Relaxed surfaces of ThPt2O6 (P-31m)

Miller indices refer to the conventional cell with roughly a = 5.4 Å, c = 4.7 Å. A slab's termination, or an adsorbate's site, needn't be the most stable one. Unless it was free, the lattice is the bulk crystal's, which may come from another functional.

A (0001) slab (36 O, 12 Pt and 6 Th atoms), relaxed in r2SCAN with the first 20 atoms held:
54
Lattice="5.2731 0 0 0 9.1333 0 0 0 30.4086" pbc="T T F"
Th 0 0 12.74
Th 2.637 4.567 12.74
O 1.865 0 14.134
O 4.341 1.615 14.134
O 1.704 2.952 14.134
O 4.502 4.567 14.134
O 1.704 6.182 14.134
O 4.341 7.518 14.134
Pt 2.637 1.522 15.204
Pt 0 3.044 15.204
Pt 0 6.089 15.204
Pt 2.637 7.611 15.204
O 3.408 0 16.274
O 0.932 1.615 16.274
O 3.569 2.952 16.274
O 0.772 4.567 16.274
O 3.569 6.182 16.274
O 0.932 7.518 16.274
Th 0 0 17.669
Th 2.637 4.567 17.669
O 2.303 0 8.798
O 4.251 1.919 8.952
O 4.251 7.214 8.952
Th 0.089 0 9.084
O 1.542 2.815 9.062
O 1.542 6.318 9.062
O 4.507 4.567 9.251
Pt 2.663 1.58 10.079
Pt 2.663 7.553 10.079
Pt 5.251 3.094 10.222
Pt 5.251 6.039 10.222
O 3.779 0 10.973
O 0.901 1.346 11.077
O 0.901 7.787 11.077
O 3.429 2.978 11.291
O 3.429 6.155 11.291
O 0.784 4.567 11.376
O 1.852 0 19.032
O 4.48 1.589 19.117
O 4.48 7.545 19.117
O 1.736 3.22 19.331
O 1.736 5.913 19.331
O 4.131 4.567 19.436
Pt 2.659 1.473 20.186
Pt 2.659 7.661 20.186
Pt 5.247 2.987 20.329
Pt 5.247 6.147 20.329
O 3.403 0 21.158
O 1.095 1.751 21.347
Th 2.547 4.567 21.325
O 1.095 7.382 21.347
O 3.659 2.647 21.456
O 3.659 6.486 21.456
O 0.333 4.567 21.611

A (0001) slab (18 O, 6 Pt and 3 Th atoms), relaxed in r2SCAN with the first 9 atoms held:
27
Lattice="5.2731 0 0 -2.6366 4.5667 0 0 0 29.0139" pbc="T T F"
O 1.865 0 12.74
O -0.932 1.615 12.74
O 1.704 2.952 12.74
Pt 2.637 1.522 13.81
Pt 0 3.044 13.81
O 3.408 0 14.88
O 0.932 1.615 14.88
O -1.704 2.952 14.88
Th 0 0 16.274
O 2.003 0 7.812
O -1.001 1.734 7.812
O 1.635 2.832 7.812
Pt 2.637 1.522 8.824
Pt 0 3.044 8.824
O 3.424 0 9.936
O 0.925 1.602 9.936
O -1.712 2.965 9.936
Th 0 0 11.253
O 1.868 0 17.759
O -0.934 1.618 17.759
O 1.703 2.949 17.759
Pt 2.637 1.522 18.838
Pt 0 3.044 18.838
O 3.402 0 20.05
O 0.936 1.621 20.05
O -1.701 2.946 20.05
Th 0 0 21.053

A (10-11) slab (24 O, 8 Pt and 4 Th atoms), relaxed in r2SCAN:
36
Lattice="5.2731 0 0 2.6366 6.7197 0 0 0 28.105" pbc="T T F"
O 6.868 6.522 7.856
O 3.522 2.548 8.287
Pt 2.649 0.782 8.519
O 4.28 5.749 8.7
Th 5.193 3.62 9.022
O 0.858 1.508 9.127
Pt 2.612 6.442 9.535
O 1.857 4.62 9.986
O 3.551 0.539 10.223
O 4.378 3.531 11.151
O 3.47 6.19 11.416
Pt 2.668 4.383 11.802
O 1.736 2.618 12.137
Th 2.608 0.481 12.424
O 6.25 5.102 12.618
Pt 5.305 3.348 12.929
O 4.5 1.539 13.318
O 3.615 4.215 13.583
O 1.658 0.427 14.522
O 6.046 3.103 14.787
Pt 5.241 1.294 15.176
O 6.933 6.26 15.487
Th 2.665 4.161 15.681
O 3.537 2.023 15.968
Pt 2.605 0.259 16.303
O 4.439 5.172 16.689
O 0.895 1.111 16.955
O 1.722 4.103 17.882
O 3.416 0.022 18.119
Pt 5.298 4.919 18.57
O 4.415 3.134 18.978
Th 5.353 1.022 19.083
O 3.63 5.613 19.405
Pt 2.624 3.859 19.586
O 1.751 2.093 19.818
O 6.315 4.84 20.249

A (10-12) slab (30 O, 10 Pt and 5 Th atoms), relaxed in r2SCAN with the first 18 atoms held:
45
Lattice="5.2731 0 0 0 10.3787 0 0 0 26.8141" pbc="T T F"
O 1.865 3.004 11.381
Pt 2.637 4.852 11.6
O 3.569 6.618 11.862
O 4.341 1.582 12.148
Th 2.637 8.701 12.323
O 0.932 5.442 12.497
O 1.704 0.406 12.783
Pt 2.637 2.172 13.046
O 3.408 4.02 13.264
O 4.502 9.364 13.55
Pt 0 0.833 13.769
O 0.932 2.599 14.031
O 1.704 7.943 14.317
Th 0 4.683 14.492
O 3.569 1.423 14.666
O 4.341 6.766 14.952
Pt 0 8.532 15.215
O 0.772 0.002 15.433
O 1.36 8.857 7.674
O 3.938 9.395 7.688
Pt 2.436 0.072 8.375
O 4.827 6.903 8.949
Th 2.603 7.461 8.881
O 3.4 1.633 9.109
Pt 5.225 8.932 9.107
O 0.639 0.447 9.239
O 1.725 5.513 9.913
Th 5.093 2.301 10.154
O 3.699 8.906 10.393
O 4.333 4.478 10.596
O 1.098 7.983 10.693
Pt 0.056 6.185 10.807
O 1.743 5.351 15.774
Pt 2.602 7.174 15.992
O 3.575 8.925 16.223
O 4.233 3.837 16.452
Th 2.703 0.645 16.655
O 1.007 7.957 16.796
O 1.702 2.648 17.196
Pt 2.588 4.495 17.448
O 3.295 6.296 17.579
O 4.401 1.396 17.659
Pt 5.205 3.17 18.027
O 1.035 4.627 18.575
O 3.609 3.765 18.931

A (2-1-12) slab (36 O, 12 Pt and 6 Th atoms), relaxed in r2SCAN:
54
Lattice="7.2184 0 0 0 9.1333 0 0 0 27.2399" pbc="T T F"
O 6.632 9.081 7.971
O 1.67 1.445 8.841
O 1.652 7.48 8.787
Pt 6.974 7.494 8.902
Pt 6.936 1.449 9.129
Th 3.174 9.071 9.194
O 4.981 7.429 9.284
O 4.925 1.594 9.421
O 4.519 4.529 9.568
O 6.936 3.116 10.323
O 6.938 6.006 10.274
O 7.162 0.47 10.748
Pt 4.965 6.05 10.731
Pt 4.955 3.063 10.81
Th 1.385 4.56 10.918
O 3.008 6.237 11.2
O 3.002 2.944 11.329
O 3.005 0.031 11.409
O 5.141 4.594 12.091
O 5.119 7.49 12.199
O 5.101 1.687 12.335
Pt 3.136 1.531 12.741
Pt 3.151 7.6 12.657
Th 6.662 0.006 12.776
O 1.17 7.505 13.014
O 0.966 4.536 13.142
O 1.166 1.577 13.166
O 3.174 6.144 14.014
O 3.374 9.102 14.038
O 3.17 2.939 14.166
Th 4.896 4.572 14.404
Pt 1.204 6.098 14.439
Pt 1.189 3.033 14.523
O 6.457 6.253 14.845
O 6.439 2.924 14.981
O 6.418 0.027 15.089
O 1.335 4.598 15.771
O 1.337 7.511 15.851
O 1.331 1.671 15.98
Th 2.955 9.127 16.262
Pt 6.593 1.483 16.449
O 4.397 5.037 16.432
Pt 6.603 7.629 16.37
O 4.621 1.439 16.906
O 4.623 7.683 16.857
O 7.039 9.095 17.612
O 6.633 6.161 17.759
O 6.577 2.863 17.896
Th 1.166 4.504 17.986
Pt 4.623 6.015 18.051
Pt 4.585 2.928 18.278
O 2.67 6.012 18.339
O 2.688 2.914 18.393
O 4.927 4.514 19.209
